Relaxed structures: Fm-3m Li3Sb(100) on Immm Rb2PtS2(001)

5 cells of Li3Sb(100) on 4 of Rb2PtS2(001), with [031] along [210]; the film is strained by −0.2% and −0.5% in the plane and +0.5% along its normal. The learned potential PET-MAD placed the film on the substrate, for up to three pairs of terminations. DFT then relaxed up to 6 Å on each side of the interface, with the rest of the substrate held and the rest of the film rigid, and the same atoms of each slab alone.

The interface (105 Li, 20 Pt, 40 Rb, 40 S and 35 Sb atoms), relaxed in r2SCAN+rVV10:
240
Lattice="7.283 7.2623 0 -7.283 7.2623 0 0 0 60.48" pbc="T T F"
Rb -1.821 3.635 6.944
Rb 1.82 3.635 6.944
Rb -1.821 10.897 6.944
Rb 1.82 10.897 6.944
S -0.005 1.522 8.605
S -3.649 5.741 8.605
S -0.008 5.741 8.605
S 3.634 5.741 8.605
Pt -5.469 7.263 8.606
Pt -1.827 7.263 8.606
Pt 1.814 7.263 8.606
Pt 5.456 7.263 8.606
S -3.646 8.785 8.605
S -0.005 8.785 8.605
S 3.637 8.785 8.605
S -0.008 13.003 8.605
Rb -1.827 3.631 10.562
Rb 1.814 3.631 10.562
Rb -1.827 10.893 10.562
Rb 1.814 10.893 10.562
Rb -7.282 7.261 11.64
Rb -3.64 7.261 11.64
Rb 0.001 7.261 11.64
Rb 3.643 7.261 11.64
S -1.821 2.104 13.54
S 1.821 2.104 13.54
Pt -3.641 3.631 13.54
Pt 0 3.631 13.54
Pt 3.641 3.631 13.54
S -1.821 5.158 13.54
S 1.821 5.158 13.54
S -1.821 9.367 13.54
S 1.821 9.367 13.54
Pt 0 10.893 13.54
S -1.821 12.42 13.54
S 1.821 12.42 13.54
Rb 0 0 15.418
Rb -3.641 7.262 15.418
Rb 0 7.262 15.418
Rb 3.641 7.262 15.418
Rb -1.821 3.631 16.558
Rb 1.821 3.631 16.558
Rb -1.821 10.893 16.558
Rb 1.821 10.893 16.558
S 0 1.527 18.436
S -3.641 5.736 18.436
S 0 5.736 18.436
S 3.641 5.736 18.436
Pt -5.462 7.262 18.436
Pt -1.821 7.262 18.436
Pt 1.821 7.262 18.436
Pt 5.462 7.262 18.436
S -3.641 8.789 18.436
S 0 8.789 18.436
S 3.641 8.789 18.436
S 0 12.998 18.436
Rb -1.821 3.631 20.314
Rb 1.821 3.631 20.314
Rb -1.821 10.893 20.314
Rb 1.821 10.893 20.314
Rb 0 0 21.454
Rb -3.641 7.262 21.454
Rb 0 7.262 21.454
Rb 3.641 7.262 21.454
S -1.821 2.104 23.332
S 1.821 2.104 23.332
Pt -3.641 3.631 23.332
Pt 0 3.631 23.332
Pt 3.641 3.631 23.332
S -1.821 5.158 23.332
S 1.821 5.158 23.332
S -1.821 9.367 23.332
S 1.821 9.367 23.332
Pt 0 10.893 23.332
S -1.821 12.42 23.332
S 1.821 12.42 23.332
Rb 0.004 0.012 25.131
Rb -3.636 7.242 25.129
Rb 3.633 7.268 25.164
Rb -0.001 7.264 25.278
Rb 1.82 3.643 26.337
Rb -1.788 3.659 26.342
Rb -1.811 10.912 26.316
Rb 1.825 10.859 26.316
S -3.569 8.747 28.03
S 0.002 1.515 28.148
S -3.63 5.736 28.147
Pt -5.427 7.277 28.124
Pt 5.458 7.258 28.11
S 0.04 13.02 28.089
S 3.596 5.781 28.165
S 3.663 8.79 28.167
Pt -1.796 7.226 28.28
Pt 1.812 7.308 28.281
S -0.046 8.804 28.362
S 0.056 5.74 28.469
Rb 1.866 10.869 29.909
Rb -1.83 11.293 29.939
Rb 2.035 3.24 29.968
Rb -1.887 3.634 30.005
Li 7.168 7.184 30.16
Li -3.583 7.075 30.528
Li 3.743 7.375 30.494
Li -0.614 8.465 30.834
Li 0.69 5.998 30.942
Sb 1.679 8.121 32.428
Sb 5.867 6.64 32.491
Sb -2.802 9.236 32.504
Sb -4.239 5.206 32.694
Li -5.538 7.94 32.744
Sb 0.154 3.88 32.755
Li 2.941 5.316 32.848
Li 4.48 9.494 32.833
Li -1.624 6.416 32.869
Li 0.299 11.139 32.867
Li -0.577 8.741 34.114
Li -2.083 11.637 34.095
Li -0.561 1.557 34.169
Li 2.362 2.959 34.184
Li 3.761 7.371 34.242
Li 2.339 10.237 34.235
Li 0.829 6.036 34.259
Li 0.815 13.233 34.257
Li -2.067 4.416 34.356
Li -3.526 7.328 34.368
Li 0.22 3.769 35.763
Li -4.297 5.165 35.807
Sb 3.074 5.174 35.844
Li 5.902 6.618 35.826
Li -2.714 9.509 35.837
Sb 0.112 10.969 35.822
Sb -1.31 6.656 35.923
Sb -5.716 8.095 35.883
Li 1.579 8.121 35.915
Sb 4.485 9.504 35.88
Li -0.597 1.547 37.503
Li 2.316 3 37.503
Li -2.053 4.452 37.503
Li 0.86 5.905 37.503
Li -3.51 7.357 37.503
Li 3.773 7.357 37.503
Li -0.597 8.809 37.503
Li 2.316 10.262 37.503
Li -2.053 11.714 37.503
Li 0.86 13.167 37.503
Sb 0.132 3.726 39.143
Sb -4.238 5.178 39.143
Li 3.045 5.178 39.143
Li -1.325 6.631 39.143
Sb 5.958 6.631 39.143
Li -5.695 8.083 39.143
Sb 1.588 8.083 39.143
Sb -2.782 9.536 39.143
Li 4.501 9.536 39.143
Li 0.132 10.988 39.143
Li -0.597 1.547 40.782
Li 2.316 3 40.782
Li -2.053 4.452 40.782
Li 0.86 5.905 40.782
Li -3.51 7.357 40.782
Li 3.773 7.357 40.782
Li -0.597 8.809 40.782
Li 2.316 10.262 40.782
Li -2.053 11.714 40.782
Li 0.86 13.167 40.782
Li 0.132 3.726 42.422
Li -4.238 5.178 42.422
Sb 3.045 5.178 42.422
Sb -1.325 6.631 42.422
Li 5.958 6.631 42.422
Sb -5.695 8.083 42.422
Li 1.588 8.083 42.422
Li -2.782 9.536 42.422
Sb 4.501 9.536 42.422
Sb 0.132 10.988 42.422
Li -0.597 1.547 44.061
Li 2.316 3 44.061
Li -2.053 4.452 44.061
Li 0.86 5.905 44.061
Li -3.51 7.357 44.061
Li 3.773 7.357 44.061
Li -0.597 8.809 44.061
Li 2.316 10.262 44.061
Li -2.053 11.714 44.061
Li 0.86 13.167 44.061
Sb 0.132 3.726 45.701
Sb -4.238 5.178 45.701
Li 3.045 5.178 45.701
Li -1.325 6.631 45.701
Sb 5.958 6.631 45.701
Li -5.695 8.083 45.701
Sb 1.588 8.083 45.701
Sb -2.782 9.536 45.701
Li 4.501 9.536 45.701
Li 0.132 10.988 45.701
Li -0.597 1.547 47.34
Li 2.316 3 47.34
Li -2.053 4.452 47.34
Li 0.86 5.905 47.34
Li -3.51 7.357 47.34
Li 3.773 7.357 47.34
Li -0.597 8.809 47.34
Li 2.316 10.262 47.34
Li -2.053 11.714 47.34
Li 0.86 13.167 47.34
Sb 3.042 5.18 48.931
Sb -1.328 6.632 48.931
Sb -5.698 8.085 48.931
Sb 4.498 9.537 48.931
Sb 0.129 10.989 48.931
Li 0.137 3.721 48.953
Li -4.233 5.174 48.953
Li 5.963 6.626 48.953
Li 1.593 8.079 48.953
Li -2.776 9.531 48.953
Li -0.6 1.55 50.542
Li 0.857 5.907 50.542
Li -3.513 7.36 50.542
Li 2.314 10.265 50.542
Li -2.056 11.717 50.542
Li 2.322 2.997 50.575
Li -2.048 4.45 50.575
Li 3.779 7.355 50.575
Li -0.591 8.807 50.575
Li 0.865 13.164 50.575
Li 3.028 5.179 51.934
Li -1.342 6.632 51.934
Li -5.712 8.084 51.934
Li 4.484 9.537 51.934
Li 0.115 10.989 51.934
Sb 0.146 3.726 52.236
Sb -4.224 5.178 52.236
Sb 5.972 6.631 52.236
Sb 1.603 8.083 52.236
Sb -2.767 9.536 52.236
Li -0.625 1.561 53.622
Li 0.831 5.918 53.622
Li -3.538 7.37 53.622
Li 2.288 10.275 53.622
Li -2.082 11.728 53.622

The strained slab of Fm-3m Li3Sb(100) alone (105 Li and 35 Sb atoms), relaxed in r2SCAN+rVV10:
140
Lattice="7.283 7.2623 0 -7.283 7.2623 0 0 0 35.84" pbc="T T F"
Li 0.741 13.118 6.641
Li 0.916 5.812 6.723
Li -0.588 8.934 6.69
Li -3.598 7.577 6.787
Li -2.179 4.039 6.949
Li 4.021 7.894 7.016
Li 3.53 4.883 7.991
Sb -4.292 5.318 7.966
Sb 1.519 8.053 7.991
Sb 0.176 3.74 8.121
Sb 5.969 6.503 8.162
Sb -2.656 9.558 8.202
Li -6.123 8.28 8.337
Li -1.305 6.612 8.491
Li -0.069 11.055 8.465
Li -1.007 1.672 9.538
Li 2.47 10.227 9.509
Li 3.734 7.322 9.743
Li 2.364 3.038 9.752
Li -2.105 4.396 9.778
Li 0.971 5.875 9.753
Li -3.594 7.389 9.773
Li -0.539 8.784 9.845
Li 0.899 13.198 9.794
Li -2.043 11.72 9.97
Li 0.141 3.673 11.323
Li 5.999 6.759 11.347
Sb 3.049 5.18 11.439
Sb -1.341 6.614 11.407
Sb -5.742 8.122 11.381
Li -2.787 9.458 11.416
Sb 4.436 9.537 11.44
Sb 0.21 10.973 11.396
Li -4.252 5.133 11.473
Li 1.639 8.14 11.46
Li -0.6 1.548 13.036
Li 2.314 3.001 13.036
Li -2.056 4.453 13.036
Li 0.857 5.906 13.036
Li -3.513 7.358 13.036
Li 3.77 7.358 13.036
Li -0.6 8.811 13.036
Li 2.314 10.263 13.036
Li -2.056 11.716 13.036
Li 0.857 13.168 13.036
Sb 0.129 3.727 14.675
Sb -4.241 5.18 14.675
Li 3.042 5.18 14.675
Li -1.328 6.632 14.675
Sb 5.955 6.632 14.675
Li -5.698 8.084 14.675
Sb 1.585 8.085 14.675
Sb -2.784 9.537 14.675
Li 4.498 9.537 14.675
Li 0.129 10.989 14.675
Li -0.6 1.548 16.315
Li 2.314 3.001 16.315
Li -2.056 4.453 16.315
Li 0.857 5.906 16.315
Li -3.513 7.358 16.315
Li 3.77 7.358 16.315
Li -0.6 8.811 16.315
Li 2.314 10.263 16.315
Li -2.056 11.716 16.315
Li 0.857 13.168 16.315
Li 0.129 3.727 17.954
Li -4.241 5.18 17.954
Sb 3.042 5.18 17.954
Sb -1.328 6.632 17.954
Li 5.955 6.632 17.954
Sb -5.698 8.084 17.954
Li 1.585 8.085 17.954
Li -2.784 9.537 17.954
Sb 4.498 9.537 17.954
Sb 0.129 10.989 17.954
Li -0.6 1.548 19.594
Li 2.314 3.001 19.594
Li -2.056 4.453 19.594
Li 0.857 5.906 19.594
Li -3.513 7.358 19.594
Li 3.77 7.358 19.594
Li -0.6 8.811 19.594
Li 2.314 10.263 19.594
Li -2.056 11.716 19.594
Li 0.857 13.168 19.594
Sb 0.129 3.727 21.233
Sb -4.241 5.18 21.233
Li 3.042 5.18 21.233
Li -1.328 6.632 21.233
Sb 5.955 6.632 21.233
Li -5.698 8.084 21.233
Sb 1.585 8.085 21.233
Sb -2.784 9.537 21.233
Li 4.498 9.537 21.233
Li 0.129 10.989 21.233
Li -0.6 1.548 22.872
Li 2.314 3.001 22.872
Li -2.056 4.453 22.872
Li 0.857 5.906 22.872
Li -3.513 7.358 22.872
Li 3.77 7.358 22.872
Li -0.6 8.811 22.872
Li 2.314 10.263 22.872
Li -2.056 11.716 22.872
Li 0.857 13.168 22.872
Li 0.134 3.722 24.485
Li -4.236 5.175 24.485
Sb 3.039 5.181 24.463
Sb -1.331 6.633 24.463
Li 5.96 6.627 24.485
Sb -5.701 8.086 24.463
Li 1.59 8.08 24.485
Li -2.779 9.532 24.485
Sb 4.496 9.538 24.463
Sb 0.126 10.991 24.463
Li -0.603 1.551 26.075
Li 2.319 2.998 26.107
Li -2.051 4.451 26.107
Li 0.854 5.909 26.075
Li -3.516 7.361 26.075
Li 3.776 7.356 26.107
Li -0.594 8.808 26.107
Li 2.311 10.266 26.075
Li -2.059 11.718 26.075
Li 0.863 13.166 26.107
Li 3.025 5.18 27.466
Li -1.345 6.633 27.466
Li -5.715 8.085 27.466
Li 4.481 9.538 27.466
Li 0.112 10.99 27.466
Sb 0.143 3.727 27.768
Sb -4.227 5.179 27.768
Sb 5.97 6.632 27.768
Sb 1.6 8.084 27.768
Sb -2.77 9.537 27.768
Li -0.628 1.562 29.155
Li 0.828 5.919 29.155
Li -3.541 7.372 29.155
Li 2.285 10.277 29.155
Li -2.085 11.729 29.155
